Relaxed surfaces of V3NbSb4O20 (P2)

Miller indices refer to the conventional cell with roughly a = 6.4 Å, b = 4.2 Å, c = 12.8 Å, beta = 90.0°. A slab's termination, or an adsorbate's site, needn't be the most stable one. Unless it was free, the lattice is the bulk crystal's, which may come from another functional.

A (010) slab (3 Nb, 60 O, 12 Sb and 9 V atoms), relaxed in r2SCAN+rVV10 with the first 29 atoms held:
84
Lattice="6.4399 0 0 -0.0089 12.8698 0 0 0 29.3091" pbc="T T F"
O 0 0 11.763
Nb -0.004 6.435 13.334
V 0 0 13.358
O 3.203 3.177 13.583
O 3.228 9.692 13.583
O 4.677 0.558 13.7
O 0.554 1.74 13.711
O 5.915 4.545 13.657
O 1.865 5.907 13.672
O 4.566 6.962 13.672
O 0.516 8.325 13.657
O 5.877 11.13 13.711
O 1.754 12.312 13.7
Sb 3.22 0 14.735
Sb 6.435 3.161 14.795
Sb 3.215 6.435 14.849
Sb -0.004 9.709 14.795
O -0.004 6.435 15.726
O 2.664 1.432 15.812
O 4.972 2.624 15.828
O 1.463 3.75 15.801
O 3.791 4.939 15.813
O 2.64 7.931 15.813
O 4.968 9.12 15.801
O 1.459 10.246 15.828
O 3.766 11.438 15.812
O 0 0 15.931
V 3.215 3.184 16.16
V 3.216 9.686 16.16
O -0.004 6.435 7.335
O 0 0 7.532
Nb -0.004 6.435 9.021
V 0 0 9.084
O 4.659 0.604 9.447
O 5.844 4.524 9.394
O 1.867 5.834 9.435
O 4.564 7.035 9.435
O 0.587 8.346 9.394
O 1.772 12.265 9.447
O 0.598 1.737 9.485
O 5.832 11.132 9.485
Sb 3.22 0 10.472
Sb 6.429 3.169 10.518
Sb 0.001 9.701 10.518
Sb 3.215 6.435 10.559
O 1.478 3.717 11.541
O 4.953 9.152 11.541
O 2.695 1.453 11.553
O 4.961 2.657 11.581
O 3.755 4.934 11.569
O -0.004 6.435 11.588
O 2.675 7.936 11.569
O 1.47 10.213 11.581
O 3.735 11.417 11.553
V 3.218 3.195 11.985
V 3.213 9.675 11.985
V 0 0 17.52
Nb -0.004 6.435 17.469
O 3.206 3.187 17.755
O 3.224 9.683 17.755
O 4.71 0.564 17.967
O 0.555 1.717 17.969
O 5.912 4.602 17.98
O 1.813 5.912 17.994
O 4.618 6.958 17.994
O 0.519 8.268 17.98
O 5.876 11.153 17.969
O 1.721 12.306 17.967
Sb 3.22 0 18.96
Sb 0.004 3.154 19.042
Sb 6.427 9.716 19.042
Sb 3.215 6.435 19.119
O 2.652 1.417 20.043
O 3.779 11.453 20.043
O 5.008 2.628 20.113
O 1.441 3.769 20.065
O 3.794 4.981 20.131
O 2.637 7.889 20.131
O 4.989 9.1 20.065
O 1.423 10.242 20.113
V 3.217 3.177 20.432
V 3.214 9.693 20.432
O 3.189 3.148 21.984
O 3.242 9.722 21.984

A (001) slab (1 Nb, 20 O, 4 Sb and 3 V atoms), relaxed in r2SCAN+rVV10 with the first 12 atoms held:
28
Lattice="4.1679 0 0 0 6.4399 0 0 0 27.3411" pbc="T T F"
O 2.518 4.972 11.445
O 0.274 3.203 11.999
V 2.851 3.215 12.005
Sb 1.486 6.435 11.983
O 2.491 1.463 12.572
O 0.347 5.915 13.366
O 2.504 3.791 13.761
O 0.363 1.865 14.729
Sb 1.54 3.215 15.256
Nb 0.025 6.435 15.256
O 2.417 6.435 15.256
O 0.363 4.566 15.784
O 3.016 3.472 7.219
O 0.757 1.567 8.163
Sb 1.803 3.161 8.516
O 2.86 6.421 8.624
V 0.26 0.021 8.883
O 0.744 4.747 8.878
O 2.43 2.695 10.267
O 0.319 0.489 10.601
O 2.585 2.699 16.713
O 0.385 0.459 17.149
V 2.624 3.186 18.44
O 2.134 4.895 18.465
O 0.018 3.236 18.717
Sb 1.077 0.042 18.876
O 2.132 1.644 19.17
O 4.057 6.162 20.193

A (011) slab (3 Nb, 60 O, 12 Sb and 9 V atoms), relaxed in r2SCAN+rVV10 with the first 36 atoms held:
84
Lattice="6.4399 0 0 -0.0089 13.5279 0 0 0 29.3858" pbc="T T F"
Sb 3.215 5.648 12.308
O 1.463 2.8 12.386
V 3.215 2.151 12.554
O 5.877 10.464 12.672
O 3.791 3.928 12.764
V 6.431 12.229 12.873
O 1.754 11.592 13.026
O 6.435 5.377 13.142
Sb -0.004 8.779 13.266
O 4.668 12.654 13.37
O 0.554 0.248 13.744
O 2.64 6.773 13.686
O 4.968 7.909 14.041
O 3.203 1.654 14.065
Sb 3.211 11.805 14.182
O 1.459 8.972 14.413
O 5.915 2.933 14.557
V 3.216 8.337 14.557
Nb 6.435 4.83 14.832
O 3.766 10.111 14.766
O 1.865 4.224 14.991
Sb 6.435 1.265 15.214
O 4.566 5.228 15.316
O 6.431 11.436 15.32
O 2.656 12.835 15.648
O 0.516 6.529 15.721
O 4.972 0.436 16.03
O 3.228 7.852 16.073
Sb 3.215 4.363 16.273
O 1.463 1.516 16.351
V 3.215 0.866 16.519
O 5.877 9.18 16.637
O 3.791 2.643 16.73
V 6.431 10.945 16.838
O 1.754 10.308 16.991
Sb -0.004 7.494 17.231
O 0.045 9.085 7.107
O 6.313 13.21 7.407
Sb 6.393 9.275 8.895
O 1.881 12.717 8.945
V 0 12.965 8.936
O 6.112 11.247 9.183
O 4.758 0.221 9.438
O 0.057 7.168 9.372
O 0.671 1.341 9.722
O 4.656 9.075 9.82
O 1.702 9.462 9.83
Sb 3.194 13.094 10.185
O 6.077 4.215 10.441
V 3.236 9.668 10.638
Nb 0.016 6.124 10.844
O 3.557 11.387 10.942
O 1.897 5.544 10.996
Sb 0.085 2.473 11.07
O 4.6 6.445 11.337
O 0.033 12.733 11.376
O 2.685 0.641 11.637
O 0.552 7.767 11.83
O 4.951 1.852 11.928
O 3.18 9.016 12.114
O 6.412 4.101 17.168
O 4.725 11.349 17.497
O 2.683 5.42 17.717
O 0.593 12.414 17.797
O 3.194 0.359 18.025
O 5.015 6.632 18.096
Sb 3.181 10.535 18.206
O 1.423 7.646 18.429
O 5.979 1.536 18.502
V 3.224 7.046 18.573
Nb 6.341 3.356 18.761
O 3.745 8.847 18.796
Sb 6.395 13.369 19.263
O 1.619 3.39 19.557
O 4.764 3.89 19.672
O 2.584 11.561 19.663
O 3.218 6.534 20.046
O 4.949 12.606 20.13
O 1.365 0.297 20.392
O 3.736 1.402 20.519
V 3.148 13.165 20.537
Sb 3.222 3.22 20.678
O 3.117 12.761 22.035
O 2.96 3.981 22.279

A (110) slab (4 Nb, 80 O, 16 Sb and 12 V atoms), relaxed in r2SCAN+rVV10 with the first 67 atoms held:
112
Lattice="7.671 0 0 -0.0075 12.8698 0 0 0 32.2341" pbc="T T F"
O 0.877 1.43 12.41
O 4.777 4.544 12.367
Nb 5.389 6.434 12.38
O 0.856 7.929 12.399
O 4.716 11.128 12.395
V 5.372 12.869 12.4
O 5.651 8.323 12.934
O 5.653 1.739 12.998
V 1.15 3.182 13.001
O 1.822 4.938 13.024
V 1.151 9.685 13.005
O 1.802 11.437 13.012
Sb 4.595 3.159 13.605
Sb 4.595 9.707 13.608
O 6.667 12.31 13.645
O 2.806 2.622 13.677
O 6.775 5.906 13.679
O 2.817 9.118 13.654
O 0.275 3.175 14.331
O 0.297 9.69 14.347
O 4.09 6.433 14.388
O 3.974 12.868 14.561
O 1.372 6.96 15.148
O 1.449 0.556 15.229
O 5.281 3.748 15.247
O 5.263 10.244 15.27
Sb 7.327 12.867 15.306
Sb 7.269 6.432 15.401
O 6.283 1.429 15.909
O 2.513 4.542 15.866
Nb 3.124 6.432 15.879
O 6.262 7.928 15.899
O 2.451 11.127 15.894
V 3.108 12.867 15.899
O 3.386 8.322 16.433
O 3.389 1.737 16.497
V 6.556 3.181 16.5
O 7.229 4.936 16.523
V 6.558 9.683 16.504
O 7.208 11.435 16.511
Sb 2.33 3.158 17.105
Sb 2.331 9.706 17.107
O 4.402 12.309 17.144
O 0.541 2.621 17.176
O 4.51 5.904 17.178
O 0.552 9.117 17.153
O 5.682 3.174 17.83
O 5.703 9.689 17.846
O 1.825 6.432 17.887
O 1.71 12.866 18.06
O 6.778 6.959 18.647
O 6.855 0.554 18.728
O 3.016 3.746 18.746
O 2.998 10.242 18.769
Sb 5.063 12.866 18.805
Sb 5.005 6.431 18.9
O 4.019 1.428 19.408
O 0.248 4.541 19.365
Nb 0.86 6.431 19.378
O 3.998 7.927 19.398
O 0.186 11.126 19.393
V 0.843 12.866 19.398
O 1.122 8.321 19.932
V 4.292 3.179 19.999
O 4.964 4.935 20.022
V 4.293 9.682 20.003
O 4.944 11.434 20.01
O 0.49 6.401 7.401
O 0.84 12.786 7.554
O 6.918 4.537 8.966
Nb 7.659 6.361 9.015
O 6.932 11.263 9.017
V 0.218 12.778 8.983
O 7.485 1.623 9.295
O 7.468 8.308 9.27
Sb 6.581 3.098 10.144
O 1.555 5.994 10.101
Sb 6.583 9.739 10.141
O 1.605 12.417 10.079
O 4.84 2.68 10.391
O 4.823 9.373 10.359
O 6.354 6.396 10.903
O 6.285 12.839 11.108
O 0.088 3.656 11.596
O 0.084 10.196 11.617
O 3.645 6.978 11.704
O 3.74 0.583 11.767
Sb 1.977 0.018 11.858
Sb 1.878 6.437 11.895
O 1.103 1.721 20.065
Sb -0.001 3.132 20.55
Sb 0.018 9.689 20.553
O 5.905 2.609 20.726
O 5.939 9.085 20.656
O 1.905 12.343 20.823
O 1.976 6.004 20.908
O 3.367 3.213 21.294
O 3.403 9.699 21.321
O 4.936 6.78 21.951
O 4.869 0.338 22.063
Sb 3.096 12.863 22.237
O 0.504 3.649 22.29
Sb 3.197 6.427 22.321
O 0.477 10.002 22.351
O 2.275 1.522 23.083
O 2.397 7.964 23.155
V 1.93 3.282 23.328
O 2.849 4.865 23.379
V 1.938 9.717 23.368
O 2.751 11.332 23.359
O 1.33 3.272 24.766
O 1.356 9.694 24.812

A (013) slab (4 Nb, 80 O, 16 Sb and 12 V atoms), relaxed in r2SCAN+rVV10 with the first 40 atoms held:
112
Lattice="6.4399 0 0 -0.0089 17.9438 0 0 0 27.2675" pbc="T T F"
V 6.431 15.005 11.523
O 0.516 8.633 11.56
O 6.435 5.836 11.727
Sb 6.435 1.232 11.767
O 5.915 3.018 11.915
O 4.972 0.127 12.133
O 4.668 15.167 12.157
O 3.766 12.269 12.286
O 3.228 9.665 12.46
Sb 3.211 14.046 12.511
V 3.215 0.297 12.762
O 2.64 6.848 12.831
O 1.463 0.954 12.899
O 1.865 3.984 12.876
Nb 6.435 4.598 13.001
O 0.545 16.008 12.989
Sb -0.004 8.832 13.341
O 6.431 13.212 13.369
O 4.566 4.741 13.611
O 5.877 10.607 13.553
O 3.791 1.798 13.736
O 4.968 7.709 13.651
O 3.194 17.127 13.899
Sb 3.215 3.542 14.087
V 3.216 7.865 14.304
O 2.656 14.322 14.281
O 1.754 11.462 14.369
O 0.516 5.729 14.549
O 1.459 8.498 14.455
V 6.431 12.101 14.513
O 6.435 2.931 14.716
Sb 6.426 16.271 14.757
O 5.915 0.113 14.904
O 4.668 12.263 15.147
O 4.963 15.166 15.123
O 3.766 9.364 15.275
O 3.228 6.761 15.449
Sb 3.211 11.142 15.5
O 2.64 3.943 15.821
V 3.206 15.336 15.751
O 4.116 9.216 7.068
O 2.091 13.849 7.105
O 0.413 0.717 7.41
O 4.021 12.029 7.758
O 5.163 16.757 7.979
Sb 6.31 4.233 8.066
O 0.032 11.238 8.269
V 3.008 13.308 8.266
O 2.261 2.904 8.431
Sb 4.684 10.262 8.446
O 1.686 16.683 8.614
V 0.168 17.691 8.619
O 6.081 8.749 8.928
O 4.93 3.169 8.972
O 5.858 5.852 8.978
O 4.495 17.461 9.036
O 3.869 14.672 9.184
O 1.444 3.731 9.343
O 2.075 12.616 9.566
V 3.39 3.285 9.808
O 1.826 6.923 9.775
O 3.031 9.933 9.752
Sb 3.057 16.236 9.84
O 0.422 0.963 9.967
Nb 6.361 7.398 10.047
Sb 0.357 11.812 10.037
O 5.039 10.977 10.372
O 6.346 16.146 10.421
O 6.178 13.533 10.634
O 3.62 4.784 10.78
O 4.557 7.648 10.757
O 3.309 2.086 10.857
Sb 3.107 6.563 11.068
O 2.014 14.821 11.232
O 2.635 17.422 11.223
V 3.108 10.744 11.275
O 1.349 11.174 11.534
O 1.978 1.436 15.536
O 1.324 15.663 15.939
Nb 0.017 1.717 16.009
O 0.547 13.018 16.07
Sb 0.018 5.808 16.327
O 5.983 7.626 16.542
O 6.271 10.342 16.49
O 4.642 1.555 16.719
O 4.991 4.715 16.672
O 3.59 16.843 16.667
Sb 2.971 0.683 16.945
O 3.262 14.205 16.896
O 1.006 17.878 17.24
V 3.224 4.979 17.295
O 2.769 11.307 17.34
O 1.431 5.608 17.526
V 6.212 9.105 17.501
O 0.555 2.596 17.658
Sb 6.384 13.737 17.682
O 1.739 8.71 17.889
O 3.801 6.514 18.134
O 5.877 15.475 18.233
O 4.687 9.19 18.385
O 4.919 12.805 18.435
O 3.196 3.929 18.48
V 3.099 12.541 18.561
O 1.472 13.363 18.744
O 2.788 1.183 18.786
Nb 0.603 16.971 18.827
O 0.932 9.462 18.875
Sb 3.274 8.052 19.125
Sb 1.244 2.254 19.439
O 2.052 16.265 19.4
O 0.193 0.584 19.841
O 3.099 11.723 19.898

A (101) slab (3 Nb, 60 O, 12 Sb and 9 V atoms), relaxed in r2SCAN+rVV10 with the first 35 atoms held:
84
Lattice="4.1679 0 0 0 14.3951 0 0 0 32.0171" pbc="T T F"
O 2.503 2.971 13.112
O 2.491 5.582 13.147
Sb 1.426 1.442 13.257
Nb 0.025 8.64 13.257
O 2.417 8.64 13.257
O 2.491 11.698 13.366
O 2.503 14.309 13.402
O 0.347 7.183 14.569
Sb 1.486 5.713 14.724
O 0.363 9.949 14.691
O 0.274 12.989 14.665
V 2.851 12.989 14.678
O 0.391 1.596 14.809
O 0.401 4.193 14.86
O 2.504 11.678 15.98
O 2.518 14.277 15.998
V 0.049 2.885 16.136
O 2.622 2.885 16.136
Sb 1.54 10.083 16.136
O 2.518 5.888 16.273
O 2.504 8.487 16.291
O 0.401 1.577 17.411
Sb 1.486 0.057 17.547
O 0.391 4.174 17.462
O 0.274 7.176 17.606
V 2.851 7.176 17.593
O 0.363 10.216 17.58
O 0.347 12.982 17.702
O 2.503 5.856 18.87
O 2.491 8.467 18.905
Sb 1.426 4.327 19.014
Nb 0.025 11.525 19.014
O 2.417 11.525 19.014
O 2.491 0.188 19.124
O 2.503 2.799 19.159
O 3.918 5.536 6.322
O 1.907 7.545 7.067
Nb 1.202 5.737 7.242
O 2.7 1.233 7.34
O 1.819 10.617 7.788
O 1.779 4.031 7.879
O 3.928 9.012 8.014
V 2.34 8.969 8.06
Sb 2.341 12.462 8.494
Sb 2.206 2.314 8.704
O 0.32 6.238 8.879
O 0.543 13.171 9.12
O 0.485 1.556 9.232
O 2.055 8.464 9.782
O 2.693 0.098 10.141
V 0.164 0.109 10.303
O 2.545 11.539 10.271
O 2.552 3.037 10.446
Sb 1.252 6.874 10.397
O 2.565 5.59 10.566
O 0.375 1.327 11.731
O 0.447 13.229 11.709
V 2.879 4.199 11.795
O 0.308 4.303 11.809
O 0.149 7.318 11.789
Sb 1.441 11.647 11.807
O 0.4 10.089 11.911
O 0.515 10.083 20.25
V 2.637 1.429 20.425
O 0.314 4.466 20.534
O 0.338 12.939 20.462
O 0.159 7.427 20.644
Sb 1.689 8.565 20.619
O 0.166 1.693 20.693
O 2.082 0.396 21.605
O 2.367 2.969 21.767
O 2.249 6.823 21.774
O 2.56 9.592 22.013
Sb 0.312 3.208 22.096
V 3.946 6.534 22.205
Sb 0.777 13.282 22.254
O 2.631 12.75 22.77
O 0.071 4.85 23.043
O 0.523 11.436 22.98
V 2.86 10.929 23.113
O 4.1 0.478 23.341
O 0.077 7.536 23.373
O 0.612 1.673 23.481
O 2.689 10.473 24.593

A (101) slab (4 Nb, 80 O, 16 Sb and 12 V atoms), relaxed in r2SCAN+rVV10 with the first 35 atoms held:
112
Lattice="4.1679 0 0 0 14.3951 0 0 0 37.7746" pbc="T T F"
O 2.504 11.678 15.98
O 2.518 14.277 15.998
V 0.049 2.885 16.136
O 2.622 2.885 16.136
Sb 1.54 10.083 16.136
O 2.518 5.888 16.273
O 2.504 8.487 16.291
O 0.401 1.577 17.411
Sb 1.486 0.057 17.547
O 0.391 4.174 17.462
O 0.274 7.176 17.606
V 2.851 7.176 17.593
O 0.363 10.216 17.58
O 0.347 12.982 17.702
O 2.503 5.856 18.87
O 2.491 8.467 18.905
Sb 1.426 4.327 19.014
Nb 0.025 11.525 19.014
O 2.417 11.525 19.014
O 2.491 0.188 19.124
O 2.503 2.799 19.159
O 0.347 10.068 20.326
O 0.274 1.479 20.422
V 2.851 1.479 20.436
O 0.363 12.834 20.449
Sb 1.486 8.598 20.481
O 0.391 4.481 20.567
O 0.401 7.078 20.618
O 2.504 0.167 21.738
O 2.518 2.766 21.756
V 0.049 5.77 21.893
O 2.622 5.77 21.893
Sb 1.54 12.967 21.893
O 2.518 8.773 22.03
O 2.504 11.372 22.048
O 3.928 5.521 6.367
O 1.925 7.515 7.098
O 2.733 1.163 7.317
Nb 1.213 5.712 7.287
O 1.831 10.58 7.819
O 1.787 3.976 7.869
O 3.945 8.978 8.047
V 2.357 8.929 8.099
Sb 2.375 12.417 8.494
Sb 2.223 2.258 8.664
O 0.357 6.209 8.926
O 0.585 13.126 9.143
O 0.514 1.508 9.222
O 2.077 8.419 9.817
O 2.733 0.058 10.153
V 0.203 0.076 10.312
O 2.595 11.509 10.278
O 2.592 2.96 10.413
O 2.574 5.503 10.534
Sb 1.29 6.829 10.459
O 0.434 1.298 11.734
O 0.494 13.215 11.735
V 2.897 4.101 11.757
O 0.323 4.229 11.788
O 0.118 7.341 11.773
Sb 1.484 11.632 11.804
O 0.408 10.099 11.915
O 2.429 5.536 13.045
O 2.544 2.905 13.11
O 2.408 8.666 13.244
Sb 1.438 1.39 13.296
Nb 0.016 8.672 13.262
O 2.525 11.687 13.369
O 2.574 14.301 13.42
O 0.383 7.166 14.494
Sb 1.537 5.687 14.679
O 0.351 9.954 14.697
O 0.307 12.967 14.687
V 2.882 12.977 14.686
O 0.4 1.577 14.835
O 0.403 4.196 14.869
Sb 1.399 2.871 23.235
O 0.391 4.445 23.173
O 0.307 7.072 23.196
O 0.276 10.05 23.368
V 2.856 10.116 23.369
O 0.458 13.083 23.396
O 0.404 1.358 23.542
Sb 1.423 7.241 24.674
O 2.493 8.747 24.67
O 2.519 3.109 24.764
O 2.36 5.632 24.817
O 2.501 11.256 24.753
Nb 0.264 14.272 24.998
O 2.657 14.283 24.983
V 2.642 4.291 26.072
O 0.331 7.347 26.227
O 0.717 12.852 26.176
O 0.505 1.378 26.289
O 0.18 4.561 26.342
O 0.193 10.348 26.587
Sb 1.87 11.31 26.551
O 2.134 3.277 27.303
O 2.402 5.85 27.432
O 2.288 9.616 27.644
Sb 0.351 6.046 27.737
O 2.712 12.41 27.92
Sb 0.914 1.792 28.07
V 4.047 9.331 28.089
O 2.766 1.249 28.562
O 0.147 7.641 28.787
O 0.653 14.333 28.799
V 2.985 13.823 28.94
O 0.004 3.372 29.075
O 0.653 4.594 29.181
O 0.127 10.252 29.326
O 2.824 13.422 30.437

A (011) slab (3 Nb, 60 O, 12 Sb and 9 V atoms), relaxed in r2SCAN+rVV10 with the first 38 atoms held:
84
Lattice="6.4399 0 0 -0.0089 13.5279 0 0 0 29.606" pbc="T T F"
O 0.554 1.532 11.957
O 4.968 9.193 12.253
Sb 3.211 13.089 12.395
O 1.459 10.256 12.626
O 5.915 4.217 12.769
V 3.216 9.621 12.77
Nb -0.004 6.114 13.045
O 3.766 11.395 12.979
O 1.865 5.508 13.204
Sb 6.435 2.55 13.427
O 4.566 6.512 13.529
O -0.009 12.72 13.533
O 2.664 0.591 13.861
O 0.516 7.813 13.934
O 4.972 1.72 14.243
O 3.228 9.137 14.286
Sb 3.215 5.648 14.486
O 1.463 2.8 14.564
V 3.215 2.151 14.732
O 5.877 10.464 14.85
O 3.791 3.928 14.942
V 6.431 12.229 15.051
O 1.754 11.592 15.204
O 6.435 5.377 15.32
Sb -0.004 8.779 15.444
O 4.668 12.654 15.548
O 0.554 0.248 15.922
O 2.64 6.773 15.864
O 3.203 1.654 16.243
O 4.968 7.909 16.219
Sb 3.211 11.805 16.36
O 1.459 8.972 16.591
O 5.915 2.933 16.735
V 3.216 8.337 16.735
O 3.766 10.111 16.944
Nb 6.435 4.83 17.01
O 1.865 4.224 17.169
Sb 6.435 1.265 17.392
O 6.386 7.828 7.355
Sb 6.298 3.621 8.848
O 5.823 5.46 8.886
Nb 6.412 7.347 8.979
O 1.889 6.742 9.101
O 0.001 0.491 9.577
O 4.57 7.952 9.558
O 2.311 2.647 9.723
O 0.603 9.09 9.915
O 4.932 3.107 10.174
O 1.462 3.759 10.192
Sb 3.177 7.065 10.389
V 3.394 3.583 10.844
O 5.881 11.714 10.874
O 3.64 5.359 11.038
V -0.007 13.499 11.055
O 1.785 12.861 11.209
O 0.043 6.668 11.387
Sb 0.021 10.013 11.418
O 4.661 0.397 11.554
O 2.626 8.149 11.817
O 3.263 2.938 12.312
O 6.335 11.489 17.558
O 4.646 5.168 17.705
O 2.671 12.846 17.829
O 0.59 6.355 18.097
O 3.212 7.829 18.244
O 5.002 0.51 18.332
Sb 3.168 4.357 18.523
O 1.425 1.554 18.57
V 3.198 0.846 18.748
O 6.022 9.056 18.788
V 6.231 10.826 19.009
O 3.743 2.671 19.066
Sb 0.005 7.384 19.537
O 1.743 10.651 19.589
O 4.684 11.251 19.716
O 2.614 5.433 19.952
O 0.901 11.736 20.135
O 3.153 0.297 20.217
O 4.995 6.505 20.301
O 1.41 7.687 20.721
V 3.219 7.064 20.798
O 3.796 8.803 20.789
Sb 3.3 10.65 20.962
O 3.25 6.662 22.304
